Relaxed crystal structures

Mg2AgIn8 (P4/mmm), relaxed in r2SCAN:
{"group": "P4/mmm", "cell": {"a": 4.596, "c": 12.707}, "sites": [["Mg", "2g", 0, 0, 0.3235], ["Ag", "1a", 0, 0, 0], ["In", "2e", 0, 0.5, 0.5], ["In", "2h", 0.5, 0.5, 0.3133], ["In", "4i", 0, 0.5, 0.1388]]}

Li2PtIn8 (P4/mmm), relaxed in r2SCAN:
{"group": "P4/mmm", "cell": {"a": 4.608, "c": 11.757}, "sites": [["Li", "2g", 0, 0, 0.3112], ["Pt", "1a", 0, 0, 0], ["In", "2e", 0, 0.5, 0.5], ["In", "2h", 0.5, 0.5, 0.3092], ["In", "4i", 0, 0.5, 0.132]]}

Ca2IrIn8 (P4/mmm), relaxed in r2SCAN:
{"group": "P4/mmm", "cell": {"a": 4.669, "c": 12.186}, "sites": [["Ca", "2g", 0, 0, 0.3062], ["Ir", "1a", 0, 0, 0], ["In", "2e", 0, 0.5, 0.5], ["In", "2h", 0.5, 0.5, 0.3056], ["In", "4i", 0, 0.5, 0.1218]]}

IrIn2 (Fm-3m), relaxed in r2SCAN:
{"group": "Fm-3m", "cell": {"a": 6.352}, "sites": [["Ir", "4a", 0, 0, 0], ["In", "8c", 0.25, 0.25, 0.25]]}

CaIn3 (Pm-3m), relaxed in revTPSS:
{"group": "Pm-3m", "cell": {"a": 4.626}, "sites": [["Ca", "1a", 0, 0, 0], ["In", "3c", 0, 0.5, 0.5]]}

Mg2AgCd8 (P4/mmm), relaxed in r2SCAN:
{"group": "P4/mmm", "cell": {"a": 4.619, "c": 11.114}, "sites": [["Mg", "2g", 0, 0, 0.3192], ["Ag", "1a", 0, 0, 0], ["Cd", "2e", 0, 0.5, 0.5], ["Cd", "2h", 0.5, 0.5, 0.3181], ["Cd", "4i", 0, 0.5, 0.1402]]}

Sc2IrIn8 (P4/mmm), relaxed in r2SCAN:
{"group": "P4/mmm", "cell": {"a": 4.553, "c": 11.797}, "sites": [["Sc", "2g", 0, 0, 0.311], ["Ir", "1a", 0, 0, 0], ["In", "2e", 0, 0.5, 0.5], ["In", "2h", 0.5, 0.5, 0.31], ["In", "4i", 0, 0.5, 0.1279]]}
